Computed properties of Ca3AsBrCl2 (P4/mmm)

Ca3AsBrCl2 was modelled from Ca3SbBr3 (Pm-3m; itself a constructed crystal) by replacing 66.7% of the Br by Cl in an ordered pattern, then replacing Sb by As.

How was it computed?
The geometry is from r2SCAN (our DFT code, 500 eV cutoff) under symmetry constraints. Values from the hybrid HSE06 (VASP) and PBEsol (VASP) follow a separate relaxation.

Computing times, on virtual CPUs of a shared AMD EPYC server
Method | k-points | One run
r2SCAN (our DFT code) | 4×4×4 | 23 s on 1 CPU
PBEsol (VASP) | 4×4×4 | not given
DD-r2SCANH (our DFT code) | 2×2×2 | 34 s on 1 CPU
HSE06 (VASP) | 3×3×3 | not given
One run is the wall time to compute the 7-atom cell from scratch, at fixed geometry with those k-points, plus any analysis of its bands, orbitals and charges, which differs between methods. One run of DD-r2SCANH (our DFT code) leaves out the run for its permittivity. Semilocal runs correct the energies, forces and stresses of HSE06 (VASP) for a coarse k-mesh, and a single run's time leaves them out.

The formation energy's elemental references include the Br2 molecule. The HSE06 k-mesh is coarse, which can put its gap about 0.05 eV off.

Where are the atoms?
The crystal is tetragonal (P4/mmm). Its primitive cell in POSCAR format:
Ca3AsBrCl2
1.0
5.848 0 0
0 5.848 0
0 0 5.723
Ca Cl Br As
3 2 1 1
Direct
0 0.5 0.5
0.5 0 0.5
0.5 0.5 0
0.5 0 0
0 0.5 0
0 0 0.5
0.5 0.5 0.5

What is known of its stability?
At 0 K, r2SCAN finds no imaginary vibration at the zone centre, though GAM in the program VASP finds it unstable, with imaginary vibration at the zone centre (down to 82i cm⁻¹).

What does the calculation predict?
Property | Method and value
Band gap (eV) | r2SCAN gives 2.06, HSE06 gives 2.64, PBEsol gives 1.54
Formation energy (eV/atom) | r2SCAN gives −2.251, HSE06 gives −2.089, PBEsol gives −1.989
Volume per atom (Å³) | r2SCAN gives 27.96, HSE06 gives 28.29, PBEsol gives 27.17
Mean static permittivity | r2SCAN gives 10.2, PBEsol gives 11.5

In r2SCAN the gap is direct; the valence edge is mainly As p; the conduction edge is mainly Ca d. The hybrid DD-r2SCANH in our DFT code disagrees on the band gap, giving 3.44 eV. r2SCAN+D4 in our DFT code has no result, as its dispersion term jumps near this geometry.